Relaxed crystal structures

AgAlS2 (I-42d), relaxed in HSE06:
{"group": "I-42d", "cell": {"a": 5.744, "c": 10.388}, "sites": [["Ag", "4a", 0, 0, 0], ["Al", "4b", 0, 0, 0.5], ["S", "8d", 0.2965, 0.25, 0.125]]}

KAlTe2 (I4/mcm), relaxed in HSE06:
{"group": "I4/mcm", "cell": {"a": 8.691, "c": 6.96}, "sites": [["K", "4a", 0, 0, 0.25], ["Al", "4b", 0, 0.5, 0.25], ["Te", "8h", 0.162, 0.662, 0]]}

GaAlP2 (P-4m2), relaxed in HSE06:
{"group": "P-4m2", "cell": {"a": 3.868, "c": 5.466}, "sites": [["Ga", "1a", 0, 0, 0], ["Al", "1c", 0.5, 0.5, 0.5], ["P", "2g", 0, 0.5, 0.2508]]}

AlP (F-43m), relaxed in HSE06:
{"group": "F-43m", "cell": {"a": 5.479}, "sites": [["Al", "4a", 0, 0, 0], ["P", "4c", 0.25, 0.25, 0.25]]}

Ga3AlN4 (Pm), relaxed in HSE06:
{"group": "Pm", "cell": {"a": 5.132, "b": 3.164, "c": 5.479, "beta": 90.03}, "sites": [["Ga", "1a", 0, 0, 0], ["Ga", "1a", 0.4998, 0, 0.6651], ["Ga", "1b", 0.0003, 0.5, 0.4964], ["Al", "1b", 0.499, 0.5, 0.1643], ["N", "1a", 0.3824, 0, 0.0053], ["N", "1a", 0.8798, 0, 0.6652], ["N", "1b", 0.3805, 0.5, 0.491], ["N", "1b", 0.8683, 0.5, 0.1642]]}

CuAlO2 (P63/mmc), relaxed in HSE06:
{"group": "P6_3/mmc", "cell": {"a": 2.855, "c": 11.288}, "sites": [["Cu", "2c", "1/3", "2/3", 0.25], ["Al", "2a", 0, 0, 0], ["O", "4f", "1/3", "2/3", 0.0851]]}

CuAlO2 (I-42d), relaxed in HSE06:
{"group": "I-42d", "cell": {"a": 4.58, "c": 8.422}, "sites": [["Cu", "4a", 0, 0, 0], ["Al", "4b", 0, 0, 0.5], ["O", "8d", 0.3185, 0.25, 0.125]]}
